Relaxed structures from a DFT study of these cases:
- N on O's site with added H near the interface of amorphous Al2O3 on bixbyite In2O3(001)
- N on O's site near the interface of amorphous Al2O3 on bixbyite In2O3(001)

They can include metastable forms and reference structures, such as a clean host or a free molecule. Learned potentials proposed many of the starting structures, and made any amorphous part.

A periodic cell (Al44HIn48NO137, charge +3, net moment 1 μB), relaxed in r2SCAN:
231
Lattice="10.1571 0 0 0 10.1571 0 0 0 26.5713" pbc="T T T"
O 6.511 4.082 0.072
O 1.962 4.519 0.307
O 3.874 9.479 0.334
In 2.666 7.792 0.962
In 7.872 2.72 1.102
In 0.075 4.978 1.092
In 7.597 7.771 1.145
In 0.201 9.846 1.064
In 5.285 0.584 1.238
In 2.703 2.786 1.252
In 5.345 5.449 1.26
O 9.306 1.265 2.076
O 1.193 6.458 2.136
O 6.304 9.116 2.129
O 4.207 4.041 2.219
O 4 6.808 2.336
O 1.712 9.191 2.409
O 3.666 1.345 2.543
O 8.733 4.151 2.474
O 6.787 6.357 2.521
O 9.069 8.68 2.461
O 6.503 1.765 2.602
O 1.369 3.646 2.693
In 7.82 0.146 3.31
In 2.652 5.264 3.306
In 0.476 7.783 3.643
In 9.968 2.69 3.675
In 5.51 7.781 3.661
In 4.922 2.693 3.752
In 2.659 0.173 3.985
In 7.789 5.244 4.05
O 1.343 1.718 4.833
O 6.441 3.696 4.827
O 9.104 6.832 4.798
O 4.002 8.75 4.765
O 8.736 1.285 4.866
O 3.656 4.162 4.897
O 1.729 6.377 4.882
O 6.788 9.219 4.852
O 6.319 6.463 5.232
O 1.244 9.129 5.21
O 4.099 1.36 5.278
O 9.201 4.051 5.258
In 0.149 0.513 6.207
In 2.681 2.731 6.198
In 7.775 2.715 6.213
In 5.215 4.923 6.212
In 0.154 5.611 6.2
In 2.666 7.805 6.201
In 7.755 7.805 6.186
In 5.229 9.99 6.191
O 6.334 1.381 7.198
O 1.264 4.078 7.192
O 4.103 6.468 7.188
O 9.185 9.143 7.19
O 1.716 1.309 7.588
O 9.105 1.745 7.644
O 6.788 4.147 7.558
O 8.731 6.393 7.554
O 6.418 8.771 7.624
O 3.644 9.231 7.564
O 4.013 3.686 7.669
O 1.339 6.853 7.66
In 7.753 0.182 8.382
In 2.685 5.277 8.384
In 0.496 2.728 8.718
In 5.567 2.729 8.739
In 4.87 7.821 8.718
In 9.945 7.815 8.743
In 2.69 0.208 9.094
In 7.753 5.284 9.058
O 9.12 3.701 9.84
O 4.04 1.767 9.949
O 3.642 6.411 9.947
O 6.408 6.876 9.876
O 1.325 8.808 9.918
O 6.798 1.283 9.97
O 1.72 4.167 9.952
O 8.701 9.245 9.963
O 6.354 4.091 10.306
O 9.159 6.478 10.332
O 1.263 1.407 10.38
O 4.112 9.189 10.353
In 7.786 2.742 11.218
In 0.149 4.934 11.215
In 5.22 5.641 11.232
In 5.234 0.554 11.311
In 2.69 2.772 11.271
In 2.696 7.848 11.254
In 7.724 7.806 11.288
In 0.107 10.027 11.27
O 4.12 4.111 12.205
O 1.271 6.467 12.196
O 9.205 1.404 12.379
O 6.258 9.157 12.424
O 8.76 4.144 12.579
O 6.453 1.865 12.673
O 1.4 3.721 12.75
O 6.742 6.36 12.658
O 4.007 6.929 12.701
O 9.066 8.793 12.664
O 3.662 1.413 12.827
O 1.653 9.228 12.76
In 7.721 0.189 13.392
In 2.688 5.372 13.407
In 0.449 7.713 13.718
In 10.008 2.825 13.797
In 4.921 2.87 13.78
In 5.538 7.664 13.944
In 7.802 5.205 14.101
In 2.612 0.25 14.156
O 9.009 6.738 14.649
O 3.87 4.463 14.862
O 1.049 1.43 15.026
O 1.799 6.608 15.029
O 6.566 3.632 15.088
N 4.009 8.931 15.13
O 7.198 8.884 15.093
O 5.695 1.186 15.229
O 8.511 1.222 15.181
O 9.229 3.999 15.357
O 6.191 6.297 15.461
O 10.002 8.994 15.592
Al 7.102 2.077 15.779
Al 8.578 7.943 15.783
H 6.738 9.289 15.849
Al 9.963 0.526 15.934
O 3.469 8.165 16.086
Al 4.649 0.248 16.25
O 1.574 3.838 16.3
Al 6.001 4.814 16.332
O 3.24 1.203 16.405
Al 3.143 4.673 16.433
Al 10.149 4.678 16.68
Al 1.763 7.158 16.733
Al 1.81 2.103 16.806
O 4.664 3.951 17.167
O 0.172 6.361 17.211
O 7.489 4.908 17.389
O 0.438 1.11 17.499
O 7.205 2.05 17.538
O 8.248 7.864 17.496
O 5.672 9.736 17.507
O 2.857 5.979 17.602
O 1.325 8.438 17.957
O 9.719 3.856 18.276
Al 7.744 6.382 18.35
O 2.36 2.828 18.444
Al 7.944 3.454 18.411
Al 9.851 7.867 18.534
Al 4.117 3.12 18.625
Al 6.463 0.79 18.746
Al 5.63 8.324 18.771
O 3.947 8.014 18.968
O 6.183 6.639 19.067
Al 0.584 0.679 19.267
O 4.875 1.648 19.287
Al 1.001 3.589 19.389
Al 3.178 6.149 19.443
Al 2.412 8.71 19.362
O 9.594 9.46 19.528
O 8.954 6.718 19.618
O 2.284 0.259 19.722
O 6.805 3.876 19.66
O 4.213 4.529 19.669
O 6.646 9.397 19.704
O 7.647 1.417 19.998
O 0.213 2.181 20.168
O 1.797 4.914 20.196
O 1.905 7.305 20.269
Al 5.881 5.342 20.496
Al 8.156 9.806 20.705
Al 3.888 0.965 20.782
Al 6.499 2.581 20.944
O 4.304 6.372 21.07
Al 3.705 4.157 21.442
Al 8.556 6.733 21.378
O 3.067 2.445 21.471
Al 9.286 2.267 21.641
O 5.511 1.247 21.708
O 7.208 5.693 21.651
Al 1.603 6.143 21.691
O 3.679 9.501 21.726
O 5.436 3.958 21.763
O 7.872 8.35 21.812
O 9.153 0.52 21.997
O 7.774 2.988 22.074
O 10.023 6.07 22.103
Al 3.987 7.728 22.195
O 0.164 3.383 22.535
O 2.502 4.668 22.622
Al 1.834 2.844 22.847
O 2.398 7.338 22.843
O 1.468 0.972 22.926
Al 6.899 4.257 23.085
Al 2.904 10.147 23.199
Al 10.147 0.064 23.41
Al 6.92 8.305 23.378
Al 5.707 1.197 23.473
Al 9.955 4.913 23.498
O 5.196 7.774 23.479
O 0.099 8.557 23.938
O 6.893 10.046 23.964
O 4.079 0.936 24.087
O 6.135 2.758 24.122
O 6.1 5.436 24.135
O 8.388 4.666 24.165
O 7.937 7.366 24.433
O 1.671 3.17 24.608
O 0.879 5.854 24.584
Al 1.744 7.701 24.556
O 2.487 9.348 24.649
O 9.486 1.075 24.76
Al 4.816 6.369 24.906
Al 2.343 4.891 25.22
O 4.116 4.593 25.307
Al 7.452 5.78 25.294
Al 7.917 0.381 25.373
Al 9.426 7.784 25.404
O 3.124 6.811 25.451
Al 0.474 2.261 25.583
Al 5.276 3.275 25.579
Al 3.221 0.482 25.75
O 6.006 6.751 26.285
O 0.867 8.081 26.314
O 8.594 9.171 26.296
O 4.218 2.015 26.418
O 1.591 1.174 26.519
O 6.921 1.226 26.483
O 9.591 3.256 26.536
O 8.781 6.352 26.542

A periodic cell (Al44HIn48NO137, charge +4), relaxed in r2SCAN:
231
Lattice="10.1571 0 0 0 10.1571 0 0 0 26.5713" pbc="T T T"
O 6.53 4.113 0.055
O 1.971 4.525 0.321
O 3.883 9.491 0.328
In 2.677 7.806 0.965
In 7.882 2.739 1.099
In 0.083 4.995 1.095
In 0.21 9.857 1.065
In 5.294 0.595 1.235
In 7.606 7.785 1.151
In 2.712 2.792 1.258
In 5.353 5.464 1.264
O 9.316 1.28 2.07
O 1.206 6.472 2.136
O 6.313 9.131 2.129
O 4.221 4.05 2.216
O 4.01 6.821 2.341
O 1.724 9.204 2.407
O 3.68 1.354 2.542
O 8.745 4.163 2.471
O 6.798 6.369 2.522
O 9.079 8.694 2.461
O 6.516 1.779 2.597
O 1.384 3.656 2.7
In 7.831 0.161 3.303
In 2.665 5.275 3.301
In 0.489 7.798 3.638
In 4.937 2.704 3.746
In 9.981 2.699 3.668
In 5.522 7.793 3.658
In 2.673 0.185 3.98
In 7.803 5.257 4.044
O 1.357 1.73 4.833
O 6.455 3.709 4.82
O 9.12 6.843 4.791
O 4.019 8.765 4.764
O 6.805 9.232 4.849
O 8.752 1.295 4.861
O 3.671 4.176 4.895
O 1.745 6.389 4.881
O 6.335 6.476 5.231
O 1.262 9.14 5.207
O 4.114 1.373 5.276
O 9.217 4.062 5.253
In 0.167 0.526 6.195
In 2.697 2.743 6.188
In 7.792 2.726 6.196
In 5.231 4.935 6.199
In 0.172 5.622 6.185
In 2.685 7.818 6.189
In 7.774 7.816 6.173
In 5.245 10.002 6.178
O 6.351 1.391 7.189
O 1.281 4.093 7.188
O 4.122 6.479 7.182
O 9.208 9.154 7.18
O 6.804 4.154 7.546
O 8.757 6.406 7.543
O 1.733 1.321 7.594
O 9.12 1.758 7.637
O 6.438 8.783 7.617
O 3.662 9.241 7.566
O 4.026 3.697 7.669
O 1.366 6.872 7.658
In 7.774 0.193 8.356
In 2.704 5.292 8.367
In 0.511 2.744 8.7
In 5.584 2.734 8.714
In 4.892 7.829 8.698
In 9.976 7.83 8.72
In 7.78 5.286 9.03
In 2.715 0.218 9.088
O 9.143 3.713 9.835
O 6.434 6.876 9.85
O 1.737 4.191 9.948
O 3.659 6.422 9.943
O 8.729 9.259 9.94
O 6.824 1.284 9.959
O 4.066 1.775 9.953
O 1.352 8.814 9.956
O 6.37 4.087 10.287
O 9.197 6.491 10.311
O 1.289 1.421 10.386
O 4.136 9.195 10.356
In 7.797 2.747 11.193
In 2.714 2.801 11.239
In 0.172 4.958 11.201
In 5.239 5.636 11.188
In 7.768 7.808 11.24
In 0.12 10.046 11.237
In 5.271 0.551 11.285
In 2.736 7.853 11.263
O 4.136 4.13 12.199
O 1.291 6.489 12.227
O 9.221 1.409 12.365
O 6.316 9.143 12.379
O 8.766 4.159 12.551
O 6.793 6.324 12.599
O 9.123 8.809 12.632
O 6.467 1.852 12.671
O 4.034 6.926 12.706
O 3.675 1.438 12.83
O 1.423 3.727 12.751
O 1.747 9.235 12.873
In 7.755 0.179 13.363
In 2.705 5.387 13.405
In 4.94 2.896 13.749
In 9.988 2.854 13.75
In 0.457 7.745 13.737
In 5.654 7.609 13.857
In 2.489 0.463 14.145
In 7.806 5.185 14.096
O 9.009 6.74 14.612
O 3.825 4.447 14.872
O 0.906 1.486 15.047
O 6.533 3.606 15.085
O 1.81 6.708 15.088
O 7.206 8.861 15.069
O 8.42 1.17 15.194
O 5.594 1.194 15.254
O 9.167 3.94 15.335
N 4.301 8.687 15.301
O 6.253 6.246 15.436
O 9.967 8.99 15.613
Al 7.034 2.047 15.779
Al 8.565 7.904 15.789
H 6.746 9.293 15.807
O 3.65 7.856 15.937
Al 9.87 0.517 15.961
O 3.062 1.007 16.248
Al 4.6 0.226 16.273
O 1.529 3.809 16.294
Al 6.008 4.787 16.342
Al 3.108 4.638 16.448
Al 10.057 4.565 16.687
Al 1.737 2.073 16.804
Al 1.573 7.009 16.824
O 4.642 3.936 17.175
O 0.016 6.244 17.169
O 7.49 4.86 17.405
O 0.39 1.079 17.52
O 7.147 2.025 17.535
O 8.215 7.875 17.509
O 5.63 9.722 17.521
O 2.772 5.923 17.628
O 1.238 8.351 17.981
O 9.683 3.764 18.286
Al 7.762 6.347 18.348
O 2.356 2.789 18.411
Al 7.903 3.389 18.451
Al 9.737 7.97 18.607
Al 4.107 3.126 18.653
Al 6.423 0.784 18.755
Al 5.613 8.301 18.795
O 3.917 7.989 18.89
O 6.188 6.623 19.05
Al 0.563 0.688 19.302
O 4.825 1.619 19.266
Al 2.391 8.679 19.347
Al 0.988 3.572 19.39
Al 3.146 6.125 19.468
O 8.936 6.744 19.64
O 9.541 9.506 19.565
O 2.255 0.227 19.694
O 6.751 3.873 19.662
O 4.175 4.523 19.698
O 6.607 9.403 19.724
O 7.619 1.441 19.976
O 0.223 2.181 20.208
O 1.745 4.92 20.173
O 1.925 7.302 20.303
Al 5.874 5.364 20.513
Al 8.104 9.838 20.749
Al 3.896 0.952 20.793
Al 6.504 2.599 20.968
O 4.331 6.41 21.049
Al 8.546 6.75 21.411
O 3.067 2.428 21.471
Al 3.72 4.121 21.471
O 5.521 1.253 21.706
Al 9.304 2.284 21.69
O 7.208 5.697 21.653
Al 1.594 6.139 21.713
O 3.672 9.506 21.722
O 5.44 3.967 21.781
O 7.848 8.365 21.829
O 9.124 0.538 22.02
O 7.787 3.012 22.073
O 10.015 6.079 22.12
Al 3.983 7.732 22.204
O 0.172 3.4 22.572
O 2.503 4.667 22.599
O 1.454 0.974 22.916
Al 1.836 2.842 22.865
O 2.401 7.333 22.857
Al 6.903 4.27 23.104
Al 2.893 10.151 23.2
Al 10.139 0.065 23.424
Al 6.907 8.313 23.406
Al 5.702 1.204 23.484
Al 9.948 4.928 23.524
O 5.185 7.788 23.492
O 0.096 8.557 23.938
O 6.887 10.058 23.974
O 4.067 0.951 24.075
O 6.135 2.769 24.118
O 6.098 5.455 24.136
O 8.382 4.672 24.18
O 7.936 7.367 24.439
O 1.697 3.169 24.621
O 0.892 5.851 24.591
Al 1.744 7.708 24.572
O 2.482 9.358 24.652
O 9.491 1.088 24.766
Al 4.816 6.384 24.917
Al 2.352 4.899 25.24
O 4.122 4.605 25.306
Al 7.442 5.779 25.32
Al 7.919 0.398 25.381
Al 9.421 7.795 25.411
O 3.125 6.821 25.467
Al 0.484 2.271 25.593
Al 5.284 3.287 25.583
Al 3.223 0.494 25.752
O 6.006 6.767 26.29
O 0.867 8.089 26.314
O 8.593 9.186 26.297
O 4.225 2.027 26.413
O 1.597 1.181 26.526
O 6.921 1.254 26.478
O 9.6 3.276 26.532
O 8.784 6.363 26.549

A periodic cell (Al44HIn48NO137, charge +2), relaxed in r2SCAN:
231
Lattice="10.1571 0 0 0 10.1571 0 0 0 26.5713" pbc="T T T"
O 6.501 4.062 0.081
O 1.958 4.513 0.295
O 3.871 9.472 0.338
In 2.662 7.782 0.958
In 7.867 2.707 1.103
In 0.072 4.967 1.087
In 7.592 7.76 1.14
In 0.196 9.837 1.062
In 5.282 0.577 1.239
In 2.697 2.781 1.247
In 5.338 5.439 1.254
O 9.301 1.253 2.079
O 1.186 6.448 2.134
O 6.3 9.105 2.127
O 4.199 4.034 2.22
O 3.994 6.798 2.332
O 1.706 9.18 2.407
O 3.657 1.337 2.542
O 8.726 4.142 2.473
O 6.78 6.347 2.517
O 9.062 8.669 2.459
O 6.496 1.754 2.605
O 1.359 3.638 2.686
In 7.813 0.134 3.314
In 2.643 5.255 3.308
In 0.467 7.772 3.644
In 9.96 2.682 3.677
In 5.502 7.772 3.662
In 4.911 2.683 3.755
In 2.648 0.164 3.986
In 7.778 5.235 4.051
O 1.332 1.709 4.831
O 6.43 3.687 4.826
O 9.091 6.824 4.798
O 3.99 8.739 4.759
O 8.726 1.278 4.866
O 3.644 4.15 4.895
O 1.716 6.368 4.879
O 6.776 9.208 4.851
O 6.308 6.452 5.228
O 1.231 9.121 5.207
O 4.087 1.349 5.276
O 9.189 4.043 5.257
In 0.136 0.504 6.215
In 2.668 2.72 6.205
In 7.763 2.707 6.221
In 5.203 4.914 6.217
In 0.139 5.603 6.208
In 2.652 7.797 6.206
In 7.741 7.795 6.194
In 5.214 9.979 6.198
O 6.322 1.371 7.196
O 1.248 4.065 7.189
O 4.088 6.461 7.177
O 9.168 9.134 7.189
O 1.7 1.3 7.584
O 9.092 1.736 7.645
O 6.776 4.139 7.559
O 8.711 6.381 7.554
O 6.4 8.759 7.624
O 3.628 9.222 7.558
O 4.003 3.678 7.662
O 1.316 6.843 7.653
In 7.736 0.173 8.395
In 2.668 5.266 8.386
In 0.48 2.718 8.734
In 5.552 2.719 8.749
In 4.853 7.809 8.729
In 9.921 7.804 8.756
In 2.671 0.199 9.099
In 7.734 5.277 9.075
O 9.098 3.69 9.847
O 4.019 1.756 9.933
O 3.623 6.399 9.925
O 6.391 6.865 9.883
O 1.303 8.8 9.898
O 6.778 1.28 9.971
O 1.701 4.156 9.95
O 8.677 9.23 9.966
O 6.336 4.082 10.304
O 9.136 6.468 10.338
O 4.09 9.18 10.343
O 1.243 1.399 10.376
In 7.762 2.735 11.241
In 0.129 4.924 11.23
In 2.668 7.834 11.246
In 5.208 0.547 11.325
In 2.681 2.764 11.281
In 5.201 5.624 11.252
In 7.694 7.799 11.323
In 0.082 10.021 11.281
O 4.116 4.076 12.218
O 1.247 6.46 12.196
O 9.178 1.404 12.381
O 6.231 9.15 12.419
O 8.731 4.147 12.587
O 3.993 6.884 12.637
O 6.428 1.853 12.683
O 1.375 3.721 12.743
O 6.712 6.368 12.683
O 9.048 8.79 12.676
O 1.618 9.232 12.71
O 3.645 1.409 12.791
In 7.689 0.182 13.412
In 2.68 5.362 13.407
In 0.471 7.719 13.739
In 4.898 2.818 13.841
In 9.983 2.831 13.813
In 5.433 7.664 13.977
In 2.622 0.215 14.125
In 7.798 5.231 14.119
O 9.021 6.759 14.662
O 3.892 4.475 14.852
O 1.065 1.442 14.996
O 1.882 6.652 15.017
N 4.001 8.988 14.996
O 6.592 3.617 15.104
O 7.195 8.897 15.091
O 8.52 1.258 15.184
O 5.676 1.153 15.284
O 9.286 4.079 15.353
O 6.183 6.297 15.465
O 10.009 9.024 15.586
Al 7.07 2.043 15.805
Al 8.582 7.978 15.777
H 6.719 9.334 15.818
Al 9.982 0.556 15.921
Al 4.543 0.097 16.256
O 1.616 3.882 16.31
Al 6.021 4.81 16.33
O 3.351 8.605 16.312
O 3.29 1.297 16.362
Al 3.174 4.727 16.424
Al 0.063 4.768 16.67
Al 1.964 7.337 16.689
Al 1.845 2.132 16.778
O 4.683 3.969 17.159
O 0.289 6.443 17.211
O 7.501 4.931 17.389
O 0.466 1.14 17.48
O 8.276 7.861 17.489
O 5.686 9.735 17.527
O 7.245 2.057 17.559
O 2.949 6.048 17.588
O 1.369 8.501 18.005
O 9.756 3.914 18.263
Al 7.75 6.403 18.349
O 2.38 2.832 18.445
Al 7.984 3.485 18.39
Al 9.918 7.829 18.493
Al 4.135 3.119 18.598
Al 6.483 0.787 18.739
Al 5.641 8.34 18.773
O 6.196 6.648 19.082
O 3.979 8.018 19.084
Al 0.61 0.671 19.233
O 4.91 1.673 19.308
Al 1.023 3.592 19.374
Al 3.216 6.17 19.434
Al 2.434 8.727 19.41
O 9.617 9.457 19.519
O 4.248 4.532 19.647
O 8.979 6.71 19.604
O 6.854 3.877 19.663
O 6.672 9.394 19.712
O 2.312 0.284 19.752
O 7.665 1.403 20.02
O 0.218 2.18 20.137
O 1.843 4.899 20.209
O 1.909 7.296 20.28
Al 5.902 5.322 20.482
Al 8.186 9.795 20.686
Al 3.887 0.979 20.779
Al 6.498 2.566 20.928
O 4.293 6.321 21.107
Al 3.701 4.191 21.424
Al 8.57 6.723 21.357
O 3.074 2.461 21.477
Al 9.275 2.255 21.599
O 5.507 1.239 21.714
O 7.218 5.69 21.653
Al 1.615 6.138 21.685
O 3.685 9.493 21.734
O 5.441 3.947 21.752
O 7.896 8.339 21.809
O 9.17 0.512 21.993
O 7.769 2.972 22.076
O 10.033 6.06 22.095
Al 3.99 7.718 22.189
O 0.16 3.368 22.514
O 2.5 4.668 22.642
Al 1.835 2.843 22.832
O 2.403 7.335 22.848
O 1.481 0.968 22.937
Al 6.9 4.247 23.07
Al 2.915 10.14 23.202
Al 10.155 0.063 23.403
Al 6.931 8.295 23.361
Al 5.713 1.19 23.47
Al 9.96 4.899 23.481
O 5.205 7.761 23.473
O 0.104 8.556 23.94
O 6.898 10.034 23.96
O 4.091 0.921 24.1
O 6.138 2.748 24.128
O 6.102 5.42 24.135
O 8.394 4.658 24.158
O 7.939 7.36 24.431
Al 1.746 7.697 24.55
O 1.657 3.168 24.6
O 0.87 5.853 24.584
O 2.49 9.341 24.653
O 9.488 1.063 24.763
Al 4.819 6.361 24.897
Al 2.338 4.883 25.203
O 4.113 4.586 25.306
Al 7.458 5.775 25.28
Al 7.918 0.367 25.368
O 3.126 6.805 25.448
Al 9.431 7.772 25.397
Al 0.47 2.252 25.576
Al 5.273 3.267 25.574
Al 3.223 0.474 25.75
O 6.007 6.74 26.281
O 0.868 8.074 26.316
O 8.596 9.158 26.295
O 4.217 2.009 26.421
O 1.591 1.17 26.517
O 6.925 1.205 26.488
O 9.587 3.241 26.539
O 8.78 6.341 26.539

A periodic cell (Al44HIn48NO137, charge +3, net moment 1 μB), relaxed in r2SCAN:
231
Lattice="10.1571 0 0 0 10.1571 0 0 0 26.5713" pbc="T T T"
O 6.511 4.077 0.074
O 1.965 4.515 0.306
O 3.876 9.478 0.333
In 2.669 7.79 0.962
In 7.874 2.716 1.102
In 0.078 4.974 1.092
In 7.599 7.769 1.144
In 0.204 9.845 1.064
In 5.288 0.581 1.237
In 2.705 2.783 1.252
In 5.348 5.446 1.26
O 9.308 1.262 2.078
O 1.195 6.455 2.136
O 6.306 9.113 2.13
O 4.208 4.039 2.22
O 4.002 6.805 2.336
O 1.714 9.188 2.409
O 3.667 1.341 2.543
O 8.734 4.148 2.474
O 6.789 6.355 2.521
O 9.07 8.677 2.46
O 6.504 1.761 2.603
O 1.37 3.642 2.693
In 7.821 0.142 3.311
In 2.652 5.261 3.307
In 0.475 7.779 3.643
In 9.968 2.687 3.676
In 5.51 7.778 3.661
In 4.922 2.689 3.752
In 2.658 0.17 3.986
In 7.788 5.241 4.05
O 1.341 1.714 4.836
O 6.439 3.692 4.826
O 9.102 6.83 4.8
O 4.001 8.747 4.766
O 8.735 1.282 4.867
O 3.654 4.158 4.897
O 1.726 6.373 4.884
O 6.787 9.216 4.854
O 6.317 6.459 5.232
O 1.242 9.126 5.21
O 4.097 1.356 5.279
O 9.199 4.048 5.259
In 0.146 0.509 6.209
In 2.678 2.727 6.2
In 7.772 2.711 6.214
In 5.213 4.92 6.211
In 0.15 5.61 6.202
In 2.663 7.803 6.202
In 7.753 7.801 6.188
In 5.225 9.985 6.192
O 6.332 1.375 7.199
O 1.259 4.074 7.192
O 4.099 6.465 7.183
O 9.183 9.139 7.196
O 1.711 1.305 7.593
O 9.1 1.74 7.646
O 6.784 4.142 7.557
O 8.727 6.389 7.556
O 6.413 8.765 7.626
O 3.638 9.227 7.567
O 4.009 3.682 7.669
O 1.332 6.855 7.664
In 7.75 0.175 8.386
In 2.679 5.274 8.38
In 0.491 2.724 8.72
In 5.561 2.721 8.737
In 4.864 7.815 8.718
In 9.938 7.812 8.752
In 2.684 0.202 9.099
In 7.746 5.28 9.059
O 9.114 3.697 9.841
O 4.035 1.758 9.948
O 3.632 6.408 9.936
O 6.402 6.871 9.881
O 1.316 8.804 9.942
O 6.791 1.274 9.97
O 1.713 4.165 9.951
O 8.694 9.239 9.972
O 6.348 4.082 10.301
O 9.148 6.474 10.336
O 1.258 1.401 10.388
O 4.104 9.182 10.356
In 7.778 2.734 11.216
In 0.143 4.935 11.214
In 5.209 5.628 11.225
In 5.23 0.543 11.314
In 2.688 2.77 11.264
In 2.692 7.839 11.26
In 7.715 7.799 11.302
In 0.101 10.024 11.284
O 4.115 4.095 12.201
O 1.254 6.473 12.204
O 9.19 1.399 12.378
O 6.242 9.14 12.436
O 8.746 4.147 12.572
O 6.448 1.855 12.674
O 1.39 3.715 12.744
O 6.727 6.349 12.668
O 3.997 6.89 12.667
O 9.072 8.791 12.673
O 3.67 1.415 12.821
O 1.683 9.236 12.822
In 7.705 0.178 13.398
In 2.673 5.36 13.404
In 0.46 7.716 13.748
In 9.982 2.832 13.787
In 4.928 2.87 13.784
In 5.487 7.621 13.95
In 7.803 5.21 14.104
In 2.597 0.33 14.175
O 9.002 6.746 14.658
O 3.877 4.463 14.851
O 0.998 1.454 15.018
O 1.83 6.611 15.028
O 6.576 3.639 15.089
N 4.045 8.92 15.15
O 7.156 8.884 15.096
O 8.489 1.223 15.181
O 5.682 1.205 15.252
O 9.236 4.016 15.354
O 6.183 6.3 15.487
O 9.972 9.004 15.598
Al 7.092 2.08 15.788
Al 8.546 7.954 15.778
Al 9.938 0.533 15.939
H 6.71 9.306 15.851
Al 4.615 0.238 16.243
O 3.262 8.541 16.19
O 3.207 1.235 16.26
O 1.581 3.857 16.296
Al 6.014 4.809 16.343
Al 3.156 4.676 16.422
Al 0.001 4.696 16.676
Al 1.808 7.172 16.726
Al 1.793 2.119 16.782
O 4.672 3.939 17.16
O 0.205 6.369 17.216
O 7.5 4.906 17.396
O 0.443 1.111 17.493
O 7.218 2.052 17.544
O 8.247 7.855 17.494
O 5.657 9.748 17.509
O 2.907 5.994 17.585
O 1.334 8.433 17.968
O 9.733 3.857 18.268
O 2.376 2.814 18.422
Al 7.96 3.453 18.416
Al 7.746 6.38 18.356
Al 9.864 7.852 18.518
Al 4.128 3.125 18.624
Al 6.468 0.794 18.743
Al 5.637 8.328 18.771
O 3.958 8.009 18.977
O 6.188 6.641 19.073
Al 0.593 0.67 19.259
O 4.878 1.648 19.28
Al 1.015 3.581 19.377
Al 3.198 6.153 19.44
Al 2.421 8.708 19.364
O 9.6 9.455 19.52
O 8.963 6.712 19.615
O 2.296 0.259 19.717
O 6.818 3.877 19.663
O 4.227 4.53 19.665
O 6.659 9.399 19.696
O 7.655 1.418 19.998
O 0.224 2.176 20.158
O 1.812 4.91 20.18
O 1.922 7.3 20.274
Al 5.893 5.342 20.501
Al 8.168 9.803 20.698
Al 3.893 0.964 20.778
Al 6.508 2.58 20.945
O 4.314 6.364 21.076
Al 3.714 4.158 21.439
Al 8.567 6.731 21.375
O 3.073 2.446 21.464
Al 9.294 2.263 21.632
O 5.516 1.246 21.704
O 7.22 5.691 21.654
Al 1.613 6.139 21.687
O 3.686 9.499 21.724
O 5.445 3.955 21.763
O 7.879 8.348 21.808
O 9.164 0.516 21.991
O 7.783 2.984 22.076
O 10.034 6.067 22.099
Al 3.993 7.725 22.195
O 0.17 3.381 22.527
O 2.505 4.667 22.613
Al 1.839 2.843 22.841
O 2.406 7.335 22.844
O 1.476 0.971 22.924
Al 6.909 4.254 23.087
Al 2.911 10.144 23.197
Al 10.154 0.063 23.407
Al 6.927 8.303 23.374
Al 5.713 1.195 23.47
Al 9.964 4.91 23.494
O 5.203 7.771 23.478
O 0.105 8.556 23.937
O 6.899 10.044 23.959
O 4.085 0.934 24.086
O 6.141 2.755 24.122
O 6.107 5.432 24.136
O 8.398 4.665 24.165
O 7.944 7.365 24.431
O 1.672 3.172 24.603
O 0.886 5.853 24.583
Al 1.75 7.699 24.555
O 2.493 9.346 24.648
O 9.491 1.074 24.756
Al 4.822 6.367 24.905
Al 2.346 4.89 25.221
O 4.119 4.59 25.301
Al 7.459 5.78 25.293
Al 7.922 0.38 25.37
Al 9.432 7.783 25.402
O 3.13 6.809 25.453
Al 0.477 2.26 25.58
Al 5.279 3.272 25.577
Al 3.225 0.48 25.748
O 6.012 6.748 26.285
O 0.873 8.08 26.313
O 8.599 9.17 26.295
O 4.221 2.014 26.417
O 1.595 1.173 26.517
O 6.925 1.222 26.482
O 9.594 3.252 26.537
O 8.785 6.351 26.541
